Relaxed structures from a DFT study of S on As's site at the As core of the perfect 60° dislocation in GaAs (F-43m)

They can include metastable forms and reference structures, such as a clean host or a free molecule. Learned potentials proposed many of the starting structures, and made any amorphous part.

The defect in the dipole's cell (As287Ga288S, net moment 1 μB), relaxed in r2SCAN:
576
Lattice="18.9511 -19.7375 -0.8986 22.6495 19.7375 0.508 0 0 16.0337" pbc="T T T"
As 24.822 -0.431 -0.235
As 23.022 -3.709 0.011
Ga 18.37 -2.897 0.019
Ga 25.328 -2.868 0.007
Ga 23.185 -6.172 0.14
As 20.64 -16.859 0.213
Ga 23.015 -16.022 0.209
As 23.184 -13.557 0.235
Ga 25.547 -12.762 0.244
As 25.605 -10.274 0.224
Ga 20.927 -9.455 0.224
As 20.878 -6.995 0.168
As 27.96 -6.923 0.197
Ga 16.281 -6.228 0.248
As 16.144 -3.788 0.154
As 30.344 -3.437 0.179
Ga 16.119 -16.036 0.271
As 16.273 -13.581 0.333
Ga 18.576 -12.742 0.269
As 18.623 -10.287 0.272
Ga 27.953 -9.441 0.256
Ga 30.303 -5.99 0.269
As 11.172 -0.65 0.345
Ga 14.066 -9.482 0.394
As 14.013 -7.056 0.401
Ga 11.645 -3.03 0.438
As 11.783 -10.288 0.522
Ga 32.883 -2.739 0.493
Ga 9.476 -6.37 0.635
As 7.164 -7.048 0.735
As 40.432 -0.437 0.668
As 33.514 -0.318 0.728
Ga 35.921 0.441 0.686
As 9.47 -3.986 0.763
As 36.461 2.867 0.839
Ga 5.173 -2.856 0.887
Ga 32.133 3.967 1.012
Ga 34.44 7.041 0.968
As 5.717 -0.44 1.08
Ga 8.138 0.333 1.079
Ga 1.197 0.443 1.058
As 8.822 2.74 1.124
As 32.128 6.359 1.068
As 29.896 3.115 1.16
Ga 11.366 3.417 1.207
As 11.318 5.978 1.216
Ga 29.814 10.281 1.172
Ga 13.648 6.915 1.312
Ga 27.56 7.079 1.25
As 13.657 9.436 1.265
As 27.521 9.499 1.266
Ga 16.002 10.265 1.344
Ga 25.333 13.589 1.349
As 16.257 2.832 1.448
Ga 25.446 3.742 1.41
As 18.405 6.148 1.402
As 25.311 6.188 1.354
Ga 20.711 6.98 1.403
As 20.67 9.44 1.377
Ga 22.974 10.28 1.355
As 23.03 12.736 1.385
As 16.066 12.753 1.352
Ga 18.426 13.553 1.398
As 25.507 16.042 1.429
As 23.209 2.859 1.499
Ga 18.56 3.685 1.485
As 18.627 16.017 1.46
Ga 20.999 16.862 1.473
As 14.468 -0.554 1.55
As 21.372 -0.444 1.748
Ga 16.691 0.393 1.684
Ga 23.626 0.421 1.729
As 28.273 -0.356 1.772
As 19.54 -3.724 2.043
Ga 21.812 -2.883 1.991
Ga 30.276 0.894 2.044
As 26.608 -3.653 2.053
Ga 14.943 -2.94 2.106
Ga 28.956 -2.766 2.114
Ga 19.53 -16.022 2.225
Ga 22.033 -12.732 2.239
As 22.091 -10.268 2.229
Ga 24.421 -9.451 2.218
As 17.432 -7.027 2.25
As 24.391 -6.976 2.158
Ga 19.708 -6.179 2.168
Ga 26.718 -6.132 2.175
As 17.198 -16.883 2.262
As 19.705 -13.564 2.265
As 29.119 -10.322 2.275
Ga 17.486 -9.472 2.287
As 31.479 -6.888 2.303
Ga 15.176 -12.73 2.351
As 15.197 -10.293 2.384
Ga 12.873 -6.27 2.427
As 12.758 -3.855 2.416
Ga 10.637 -9.52 2.55
Ga 33.858 -6.123 2.451
As 34.023 -3.641 2.504
As 10.615 -7.119 2.613
Ga 36.457 -2.865 2.571
As 36.98 -0.433 2.681
Ga 39.357 0.419 2.681
Ga 6.076 -6.205 2.764
Ga 8.463 -3.088 2.811
Ga 32.571 0.722 2.774
As 6.163 -3.773 2.867
Ga 35.458 3.785 2.865
As 35.536 6.21 2.95
As 33.167 3.082 2.984
As 9.055 -0.722 3.115
As 2.283 -0.413 3.052
Ga 4.66 0.441 3.083
As 5.204 2.868 3.104
Ga 7.649 3.625 3.125
As 7.757 6.114 3.149
Ga 30.992 7.116 3.096
Ga 28.761 3.908 3.179
As 28.713 6.317 3.239
Ga 10.139 6.885 3.201
As 30.964 9.519 3.155
Ga 12.488 10.321 3.247
As 12.67 2.713 3.265
As 14.878 6.122 3.343
Ga 26.395 10.309 3.287
As 26.428 12.745 3.336
Ga 13.135 0.253 3.393
As 26.596 2.914 3.421
Ga 14.992 3.64 3.405
As 21.884 6.16 3.412
Ga 17.208 6.966 3.392
Ga 24.163 7.008 3.363
As 17.182 9.441 3.358
As 24.115 9.457 3.352
Ga 19.511 10.263 3.381
As 19.576 12.728 3.4
Ga 21.905 13.565 3.4
Ga 24.44 16.892 3.45
As 19.77 2.857 3.515
Ga 22.045 3.705 3.49
As 22.105 16.023 3.467
As 17.921 -0.447 3.723
Ga 20.177 0.414 3.711
Ga 27.046 0.497 3.726
As 24.821 -0.431 3.778
As 23.024 -3.708 4.024
Ga 18.348 -2.882 4.018
Ga 25.329 -2.868 4.018
Ga 23.186 -6.172 4.15
As 16.113 -3.76 4.121
As 20.643 -16.858 4.219
Ga 23.017 -16.022 4.211
As 23.184 -13.557 4.24
Ga 25.546 -12.761 4.247
As 25.605 -10.272 4.23
Ga 20.928 -9.454 4.234
As 20.879 -6.994 4.18
As 27.958 -6.914 4.202
Ga 16.274 -6.202 4.248
As 30.344 -3.434 4.188
Ga 16.119 -16.035 4.279
As 16.273 -13.58 4.34
Ga 18.577 -12.744 4.28
As 18.625 -10.289 4.286
Ga 27.949 -9.428 4.255
Ga 30.303 -5.986 4.277
Ga 14.067 -9.481 4.405
As 14.014 -7.056 4.414
Ga 11.653 -3.015 4.436
As 11.153 -0.64 4.399
As 11.783 -10.288 4.53
Ga 32.883 -2.738 4.502
Ga 9.476 -6.363 4.645
As 7.165 -7.044 4.745
As 40.438 -0.435 4.675
As 33.513 -0.317 4.737
Ga 35.92 0.441 4.695
As 9.479 -3.976 4.772
As 36.461 2.867 4.848
Ga 5.178 -2.851 4.898
Ga 32.133 3.967 5.021
Ga 34.44 7.042 4.976
As 5.723 -0.435 5.094
Ga 1.207 0.443 5.062
Ga 8.146 0.351 5.097
As 8.819 2.759 5.136
As 32.127 6.358 5.076
As 29.895 3.115 5.168
Ga 11.351 3.468 5.227
As 11.311 6.015 5.231
Ga 29.815 10.284 5.182
Ga 13.649 6.934 5.319
Ga 27.561 7.08 5.26
As 13.659 9.45 5.273
As 27.523 9.501 5.276
Ga 25.448 3.743 5.421
As 18.408 6.154 5.41
As 25.313 6.189 5.365
Ga 20.715 6.984 5.411
As 20.673 9.444 5.386
Ga 16.005 10.273 5.353
Ga 22.977 10.282 5.364
As 23.033 12.739 5.395
As 16.068 12.759 5.361
Ga 18.429 13.557 5.407
Ga 25.336 13.592 5.358
As 25.513 16.044 5.44
As 14.482 -0.554 5.471
As 16.257 2.837 5.453
As 23.211 2.86 5.511
Ga 18.56 3.69 5.491
As 18.63 16.02 5.469
Ga 21.002 16.865 5.481
Ga 16.697 0.394 5.668
Ga 23.62 0.421 5.742
As 21.361 -0.44 5.763
As 28.272 -0.356 5.783
As 19.526 -3.716 6.044
Ga 21.802 -2.88 5.997
As 26.609 -3.655 6.065
Ga 14.944 -2.928 6.102
Ga 28.957 -2.765 6.125
Ga 30.275 0.894 6.056
Ga 19.533 -16.022 6.233
Ga 22.035 -12.733 6.247
As 22.093 -10.269 6.238
Ga 24.423 -9.451 6.227
As 24.392 -6.976 6.168
Ga 19.703 -6.172 6.175
Ga 26.719 -6.134 6.187
As 17.199 -16.882 6.269
As 19.707 -13.564 6.276
As 29.112 -10.292 6.278
Ga 17.483 -9.462 6.294
As 17.425 -7.015 6.252
As 31.48 -6.884 6.313
Ga 15.177 -12.732 6.359
As 15.199 -10.296 6.392
Ga 12.872 -6.26 6.436
As 12.755 -3.84 6.425
Ga 33.859 -6.121 6.461
As 34.024 -3.639 6.513
Ga 10.639 -9.519 6.557
As 10.616 -7.118 6.62
Ga 36.458 -2.864 6.58
As 36.981 -0.433 6.688
Ga 39.358 0.42 6.687
Ga 6.085 -6.193 6.774
Ga 8.491 -3.064 6.822
Ga 32.571 0.722 6.784
As 6.184 -3.756 6.877
Ga 35.458 3.784 6.873
As 33.167 3.082 6.992
As 35.537 6.209 6.957
As 2.283 -0.412 7.062
Ga 4.659 0.443 7.094
As 5.195 2.871 7.112
Ga 7.632 3.632 7.131
Ga 30.993 7.116 7.105
As 9.077 -0.679 7.158
Ga 28.761 3.908 7.188
As 7.75 6.123 7.156
As 28.714 6.317 7.248
Ga 10.118 6.934 7.194
As 30.965 9.52 7.163
Ga 13.249 0.288 7.335
As 12.662 2.739 7.267
As 14.879 6.136 7.348
Ga 12.489 10.327 7.257
Ga 26.397 10.314 7.296
As 26.435 12.752 7.346
As 26.597 2.914 7.431
Ga 14.983 3.659 7.397
As 21.882 6.16 7.421
Ga 17.21 6.971 7.399
Ga 24.162 7.009 7.373
As 17.183 9.445 7.367
As 24.116 9.459 7.361
Ga 19.512 10.264 7.39
As 19.577 12.729 7.409
Ga 21.905 13.565 7.408
As 19.764 2.857 7.522
Ga 22.041 3.703 7.499
As 22.105 16.024 7.475
Ga 24.439 16.892 7.458
As 17.884 -0.444 7.741
Ga 20.151 0.411 7.725
Ga 27.043 0.496 7.736
As 24.816 -0.432 7.789
As 23.019 -3.709 8.029
Ga 18.343 -2.877 8.025
Ga 25.326 -2.869 8.026
As 16.108 -3.751 8.127
As 20.641 -16.859 8.228
Ga 23.015 -16.02 8.222
As 25.605 -10.271 8.241
Ga 20.927 -9.454 8.241
As 20.877 -6.993 8.185
As 27.96 -6.917 8.217
Ga 23.184 -6.172 8.158
As 30.345 -3.435 8.197
Ga 16.121 -16.036 8.288
As 16.274 -13.58 8.348
As 23.185 -13.556 8.25
Ga 25.546 -12.759 8.258
Ga 18.576 -12.739 8.288
As 18.622 -10.282 8.293
Ga 27.95 -9.433 8.277
Ga 16.272 -6.194 8.256
Ga 30.304 -5.987 8.288
As 11.283 -0.634 8.343
Ga 14.068 -9.482 8.411
As 14.016 -7.057 8.418
As 11.785 -10.289 8.537
Ga 11.669 -3.047 8.474
Ga 32.883 -2.738 8.512
Ga 9.481 -6.36 8.651
As 40.434 -0.437 8.682
As 33.515 -0.317 8.746
Ga 35.921 0.442 8.703
As 7.168 -7.041 8.753
As 9.479 -3.97 8.787
Ga 5.182 -2.849 8.906
As 36.462 2.868 8.856
Ga 32.134 3.967 9.029
Ga 34.441 7.041 8.984
As 5.73 -0.43 9.104
Ga 1.2 0.443 9.069
Ga 8.147 0.359 9.138
As 8.802 2.775 9.142
As 32.128 6.358 9.084
As 29.897 3.115 9.177
Ga 11.301 3.57 9.184
As 11.289 6.075 9.212
Ga 29.816 10.285 9.19
Ga 13.647 6.931 9.328
Ga 27.56 7.08 9.268
As 13.658 9.448 9.285
As 27.523 9.502 9.284
As 16.245 2.846 9.448
Ga 25.446 3.741 9.429
As 18.401 6.15 9.419
As 25.312 6.187 9.373
Ga 20.71 6.98 9.42
As 20.67 9.44 9.395
Ga 16.003 10.269 9.363
Ga 22.975 10.281 9.373
As 23.032 12.738 9.403
As 16.068 12.756 9.37
Ga 18.427 13.554 9.416
Ga 25.335 13.593 9.366
As 25.514 16.046 9.446
As 14.433 -0.539 9.514
As 23.207 2.858 9.519
Ga 18.556 3.688 9.5
As 18.628 16.018 9.477
Ga 21 16.863 9.488
Ga 16.657 0.417 9.69
As 21.348 -0.444 9.772
As 28.274 -0.357 9.789
Ga 23.61 0.419 9.751
As 19.525 -3.721 10.046
Ga 21.801 -2.883 10.005
As 26.608 -3.655 10.072
Ga 14.929 -2.916 10.103
Ga 28.956 -2.767 10.133
Ga 30.277 0.893 10.061
Ga 19.532 -16.023 10.241
As 22.092 -10.268 10.246
Ga 24.422 -9.452 10.238
As 24.391 -6.977 10.176
Ga 19.702 -6.176 10.182
Ga 26.719 -6.134 10.197
As 17.199 -16.883 10.278
As 19.707 -13.564 10.282
Ga 22.035 -12.733 10.257
As 29.116 -10.314 10.3
Ga 17.481 -9.456 10.304
As 17.42 -7.006 10.263
As 31.479 -6.888 10.322
Ga 15.178 -12.731 10.368
As 15.198 -10.294 10.4
Ga 12.877 -6.282 10.445
As 12.767 -3.864 10.45
Ga 33.857 -6.123 10.47
As 34.023 -3.641 10.522
Ga 10.638 -9.522 10.564
As 10.616 -7.121 10.626
Ga 36.457 -2.865 10.588
As 36.981 -0.434 10.697
Ga 12.479 0.313 10.655
Ga 39.357 0.419 10.696
Ga 6.072 -6.212 10.783
Ga 8.454 -3.109 10.841
Ga 32.572 0.722 10.792
As 6.155 -3.78 10.889
Ga 35.459 3.785 10.882
As 33.168 3.082 11.001
As 35.537 6.21 10.966
As 2.275 -0.414 11.067
Ga 4.647 0.444 11.098
As 5.194 2.87 11.123
Ga 7.63 3.638 11.146
Ga 30.993 7.116 11.112
As 9.011 -0.742 11.175
As 12.546 2.747 11.165
Ga 28.762 3.908 11.196
As 7.75 6.123 11.171
Ga 10.128 6.899 11.235
As 30.965 9.519 11.171
As 28.714 6.317 11.255
Ga 12.487 10.321 11.27
Ga 26.391 10.305 11.304
As 26.597 2.913 11.438
Ga 14.937 3.575 11.394
As 14.849 6.077 11.359
As 21.877 6.151 11.429
Ga 17.184 6.936 11.41
Ga 24.158 7.002 11.382
As 17.17 9.419 11.376
As 24.111 9.452 11.369
Ga 19.501 10.249 11.399
As 19.57 12.717 11.417
As 26.425 12.741 11.354
Ga 21.899 13.559 11.416
As 19.757 2.846 11.529
Ga 22.035 3.696 11.509
As 22.101 16.018 11.482
Ga 24.435 16.889 11.464
As 17.861 -0.466 11.741
Ga 20.135 0.402 11.736
Ga 27.045 0.496 11.741
As 24.82 -0.433 11.792
As 23.02 -3.71 12.036
Ga 18.347 -2.894 12.03
Ga 25.327 -2.87 12.033
As 16.098 -3.732 12.14
As 20.641 -16.859 12.237
Ga 23.015 -16.021 12.233
Ga 20.927 -9.455 12.249
As 20.877 -6.994 12.192
As 27.959 -6.92 12.225
Ga 23.185 -6.173 12.165
As 30.344 -3.437 12.205
Ga 16.12 -16.036 12.296
As 23.184 -13.557 12.26
Ga 25.545 -12.761 12.273
Ga 18.576 -12.742 12.294
As 18.623 -10.286 12.297
As 25.605 -10.273 12.251
Ga 27.951 -9.437 12.287
Ga 16.265 -6.185 12.269
Ga 30.303 -5.989 12.297
As 16.274 -13.581 12.357
Ga 14.07 -9.487 12.423
As 14.017 -7.062 12.432
Ga 11.659 -2.993 12.447
As 11.143 -0.606 12.394
As 11.784 -10.287 12.545
Ga 32.883 -2.739 12.52
Ga 9.483 -6.368 12.661
As 40.434 -0.438 12.691
Ga 35.921 0.442 12.712
As 7.169 -7.045 12.761
As 9.494 -3.982 12.793
As 33.514 -0.318 12.754
Ga 5.162 -2.86 12.917
As 36.462 2.867 12.865
Ga 32.134 3.967 13.037
Ga 34.441 7.042 12.992
As 5.684 -0.439 13.115
Ga 8.082 0.344 13.129
Ga 1.2 0.443 13.078
As 32.128 6.359 13.093
As 8.783 2.742 13.156
As 29.897 3.115 13.185
Ga 11.308 3.408 13.225
As 11.306 5.974 13.248
Ga 29.816 10.283 13.198
Ga 13.638 6.907 13.339
Ga 27.561 7.079 13.276
As 13.654 9.43 13.291
As 27.523 9.5 13.292
Ga 25.447 3.741 13.436
As 18.381 6.11 13.427
As 25.312 6.187 13.381
Ga 20.693 6.957 13.427
As 20.659 9.422 13.402
Ga 15.999 10.261 13.37
Ga 22.965 10.269 13.38
As 16.065 12.75 13.377
As 23.024 12.728 13.411
Ga 18.424 13.551 13.423
Ga 25.327 13.584 13.375
As 16.198 2.756 13.466
As 23.21 2.857 13.526
Ga 18.519 3.637 13.503
As 18.627 16.016 13.485
As 25.499 16.038 13.455
Ga 20.999 16.862 13.496
S 14.567 -0.695 13.743
Ga 16.676 0.32 13.739
As 21.359 -0.446 13.771
As 28.275 -0.357 13.795
Ga 23.618 0.419 13.752
Ga 21.804 -2.885 14.012
As 19.529 -3.723 14.057
As 26.609 -3.656 14.08
Ga 28.956 -2.767 14.14
Ga 30.277 0.894 14.069
Ga 24.421 -9.452 14.246
As 24.391 -6.977 14.184
Ga 19.705 -6.179 14.191
Ga 26.719 -6.135 14.205
Ga 14.992 -2.985 14.193
As 17.199 -16.883 14.287
Ga 19.532 -16.023 14.251
As 19.706 -13.565 14.29
Ga 22.034 -12.733 14.266
As 22.092 -10.269 14.255
As 29.118 -10.327 14.304
Ga 17.483 -9.465 14.307
As 17.425 -7.016 14.263
As 31.479 -6.893 14.329
Ga 15.177 -12.734 14.377
As 15.199 -10.298 14.41
Ga 12.88 -6.249 14.447
As 12.766 -3.823 14.438
Ga 33.856 -6.126 14.477
As 34.023 -3.643 14.529
Ga 10.644 -9.516 14.574
As 10.625 -7.113 14.638
Ga 36.457 -2.866 14.596
As 36.981 -0.434 14.705
Ga 39.357 0.419 14.704
Ga 6.074 -6.209 14.789
Ga 8.463 -3.098 14.832
Ga 32.572 0.722 14.8
As 6.162 -3.777 14.891
Ga 35.458 3.785 14.89
As 33.168 3.082 15.009
As 35.536 6.21 14.975
As 9.053 -0.731 15.129
As 2.267 -0.414 15.081
Ga 4.635 0.442 15.12
As 5.193 2.867 15.135
Ga 30.995 7.119 15.121
Ga 7.633 3.625 15.165
Ga 28.763 3.909 15.204
As 7.753 6.113 15.179
Ga 10.136 6.879 15.235
As 30.969 9.523 15.18
As 12.691 2.652 15.253
As 28.716 6.318 15.264
Ga 12.487 10.314 15.275
Ga 26.392 10.306 15.311
As 26.599 2.914 15.446
Ga 14.985 3.624 15.43
As 14.873 6.106 15.365
As 21.877 6.153 15.436
Ga 17.201 6.953 15.417
Ga 24.158 7.003 15.387
As 17.178 9.43 15.382
As 24.111 9.453 15.376
Ga 19.506 10.255 15.406
As 19.572 12.721 15.424
As 26.426 12.742 15.361
Ga 21.9 13.56 15.425
Ga 13.223 0.183 15.461
As 19.757 2.847 15.536
Ga 22.035 3.698 15.511
As 22.099 16.019 15.491
Ga 24.431 16.889 15.476
Ga 20.171 0.408 15.739
Ga 27.048 0.496 15.748
As 17.915 -0.466 15.774
